Relaxed surfaces of LaNb3O9 (C2/m)

Miller indices refer to the conventional cell with roughly a = 16.9 Å, b = 5.6 Å, c = 9.8 Å, beta = 125.0°. A slab's termination, or an adsorbate's site, needn't be the most stable one. Unless it was free, the lattice is the bulk crystal's, which may come from another functional.

A (31-1) slab (6 La, 18 Nb and 54 O atoms), relaxed in r2SCAN with the first 34 atoms held:
78
Lattice="8.8478 0 0 -3.6893 10.5858 0 0 0 27.4262" pbc="T T F"
O 3.397 2.772 11.728
La 2.601 5.309 11.717
O 1.793 7.865 11.737
O -2.065 9.677 11.745
O 7.183 0.728 11.773
O 0.109 4.409 11.756
O 5.098 6.221 11.764
La 4.29 8.777 11.784
Nb 3.535 2.681 13.648
O 4.24 4.474 13.637
O 0.935 6.079 13.629
O 3.477 7.157 13.587
Nb -1.778 9.732 13.611
Nb 6.922 0.906 13.735
O 5.265 1.767 13.7
O 1.733 3.5 13.713
O -1.8 5.233 13.727
Nb 5.391 6.094 13.691
O 5.96 7.962 13.717
O -0.112 8.793 13.713
O 2.664 9.623 13.71
O 2.53 0.921 13.797
O -0.775 2.526 13.789
Nb -0.07 4.319 13.778
Nb 1.554 7.854 13.815
O 5.146 10.428 13.839
La 4.333 8.809 15.642
O 7.215 0.779 15.662
La 0.864 1.691 15.709
O 3.356 2.591 15.67
O 0.068 4.228 15.698
O 5.13 6.272 15.653
O 1.841 7.909 15.681
O -2.017 9.721 15.689
O 3.51 3.011 7.835
O 4.939 6.125 7.879
O 1.838 7.658 7.867
La 2.756 5.408 8.033
O -0.908 2.607 9.544
O 1.666 3.708 9.548
O -0.256 8.859 9.541
O 2.578 0.898 9.637
O 5.378 1.699 9.586
Nb 3.683 2.577 9.554
O -1.77 5.278 9.57
Nb 5.422 6.19 9.623
Nb 1.568 8.047 9.598
O 5.127 10.547 9.608
O 0.834 6.071 9.686
O 5.944 8.039 9.824
O 2.613 9.697 9.763
Nb 7.131 0.907 9.935
O 4.189 4.509 9.9
O 3.354 6.942 9.935
Nb -1.859 9.798 9.881
Nb -0.096 4.336 9.954
O 0.111 0.058 17.491
O -0.724 2.491 17.526
Nb 3.561 2.664 17.472
Nb 5.182 6.093 17.492
Nb 1.635 7.787 17.545
O 2.679 9.547 17.602
O 2.631 0.928 17.74
O 6.011 7.888 17.663
Nb 6.89 0.81 17.803
O 6.935 5.301 17.841
O 0.887 6.102 17.789
O 3.497 7.039 17.818
Nb -1.792 9.539 17.828
O 5.235 1.722 17.856
O 1.799 3.292 17.879
Nb -0.218 4.423 17.873
O 4.373 4.393 17.882
O 0.031 8.726 17.885
La 0.709 1.592 19.394
O 7.374 0.875 19.547
O -0.045 3.989 19.591
O -2.062 9.927 19.559

A (11-1) slab (6 La, 18 Nb and 54 O atoms), relaxed in r2SCAN with the first 30 atoms held:
78
Lattice="8.795 0 0 -1.7035 8.6822 0 0 0 30.0966" pbc="T T F"
O 1.803 2.234 12.634
O 3.544 4.566 12.621
O 5.349 6.575 12.634
O -1.642 8.584 12.648
Nb 1.956 3.961 13.446
O 0.975 8.259 13.388
Nb 5.278 8.398 13.407
O 6.296 4.205 13.489
La -0.76 6.217 13.45
O 3.553 7.919 14.122
O 7.067 1.495 14.217
O 1.666 5.865 14.174
O 0.051 3.831 14.3
O 6.322 7.578 14.945
Nb 7.13 3.196 14.984
O 2.633 3.464 15.138
Nb 1.824 7.846 15.099
O 0.108 7.21 15.784
O 3.591 0.865 15.867
O 7.288 5.177 15.909
O 5.401 3.123 15.962
La 0.92 4.825 16.633
O 2.658 6.836 16.594
Nb 6.998 7.081 16.637
Nb 3.677 2.644 16.677
O 7.979 2.783 16.695
O 0.06 0.126 17.449
O 1.801 2.458 17.435
O 3.606 4.467 17.449
O 5.41 6.476 17.462
O 3.92 5.842 7.145
O 0.688 1.258 7.593
O -0.478 6.568 8.689
La 0.741 8.621 8.699
O 4.062 1.73 8.769
Nb 3.515 6.1 8.802
Nb -0.275 1.883 8.968
O 6.835 1.14 9.139
O -0.32 3.72 9.21
O 3.076 7.882 9.304
O 1.874 5.395 9.411
Nb 5.137 1.313 10.149
Nb -0.012 5.478 10.052
O 0.887 1.093 10.221
O 4.628 5.551 10.234
O 5.415 2.966 11.018
O 0.322 7.319 11.016
O 3.511 0.658 11.08
O 7.188 5.263 11.187
O 6.083 0.204 11.787
Nb 5.442 4.736 11.837
O 0.946 4.956 11.926
La 2.682 6.909 11.921
Nb 1.722 0.502 11.954
Nb 0.141 1.857 18.13
La 6.272 4.133 18.162
O -0.787 6.085 18.157
Nb 3.512 6.306 18.246
O 4.575 2.156 18.296
O 1.767 5.778 18.896
O 7.146 1.701 19.003
O -0.163 3.722 19.067
O 3.539 8.076 19.066
O 4.327 5.49 19.848
Nb 5.521 1.047 19.934
O 0.976 1.266 19.863
Nb 0.171 5.564 20.032
O 7.081 5.65 20.674
O 5.88 3.161 20.778
O 3.823 1.222 20.944
O 0.483 7.322 20.873
Nb 2.139 0.477 21.114
O 6.595 0.63 21.315
Nb 5.44 4.943 21.281
La 8.214 2.42 21.385
O 0.636 4.474 21.395
O 1.176 1.101 22.49
O 5.031 5.2 22.938

A (110) slab (6 La, 18 Nb and 54 O atoms), relaxed in r2SCAN with the first 42 atoms held:
78
Lattice="8.795 0 0 -3.4465 8.1489 0 0 0 32.0176" pbc="T T F"
O 6.257 0.881 12.075
Nb 1.917 0.659 12.184
O 0.069 4.661 12.151
O -1.683 6.934 12.55
O 0.011 1.058 12.949
Nb -1.836 5.061 12.916
O 2.619 4.838 13.025
O 7.249 3.095 13.453
O 2.593 1.257 13.843
Nb 7.091 0.95 13.877
O 5.371 5.061 13.939
La 0.88 3.238 14.245
O 3.581 7.273 14.263
O 5.362 1.469 14.709
O -0.807 5.236 14.728
Nb 3.495 5.359 14.661
O 3.566 3.432 15.115
O 7.939 1.627 15.501
O 1.771 5.395 15.521
Nb 3.637 1.505 15.569
La 6.252 3.625 15.984
O 0.105 7.74 15.966
O 1.761 1.803 16.291
O 4.539 5.607 16.386
Nb 0.042 5.913 16.352
O -0.116 3.769 16.777
O 4.514 2.025 17.204
Nb 0.174 1.803 17.314
O -1.674 5.805 17.28
O 5.369 8.078 17.679
Nb 5.216 6.205 18.045
O 7.063 2.202 18.079
O 0.876 5.982 18.155
O 5.506 4.239 18.582
Nb 5.348 2.094 19.007
O 0.85 2.401 18.973
O 3.628 6.205 19.068
O 5.284 0.268 19.393
La -0.863 4.382 19.375
O 3.619 2.613 19.838
Nb 1.752 6.503 19.79
O -2.55 6.38 19.858
O 1.681 0.097 8.135
O 4.064 3.519 8.112
O -0.171 1.776 8.778
O 5.285 5.994 8.832
La 2.251 2.273 9.01
Nb -3.363 8 8.951
O 3.271 8.095 9.352
Nb 4.954 4.271 9.503
O 0.958 4.187 9.649
O 5.583 2.327 9.877
Nb 5.387 0.488 10.487
O 3.502 4.324 10.597
O 0.574 0.106 10.677
O 3.373 0.71 10.821
La -0.816 2.6 10.865
O 1.589 6.729 10.914
O 6.386 4.514 11.17
Nb 1.681 4.928 11.184
O 1.565 2.502 11.535
O 1.851 4.627 20.214
O 6.152 2.899 20.587
Nb 1.94 2.602 20.842
O -0.013 6.513 20.78
La 4.393 4.632 20.996
O 1.897 0.683 21.263
O 0.074 3.039 21.422
Nb -1.781 6.973 21.419
O 2.759 6.812 21.535
O -2.005 5.027 22.102
O 2.874 3.276 22.22
O 5.421 7.245 22.508
Nb -1.292 3.27 22.7
Nb 3.614 7.786 22.933
O 6.743 1.516 23.031
O -0.502 3.641 24.16
O 3.162 7.054 24.403
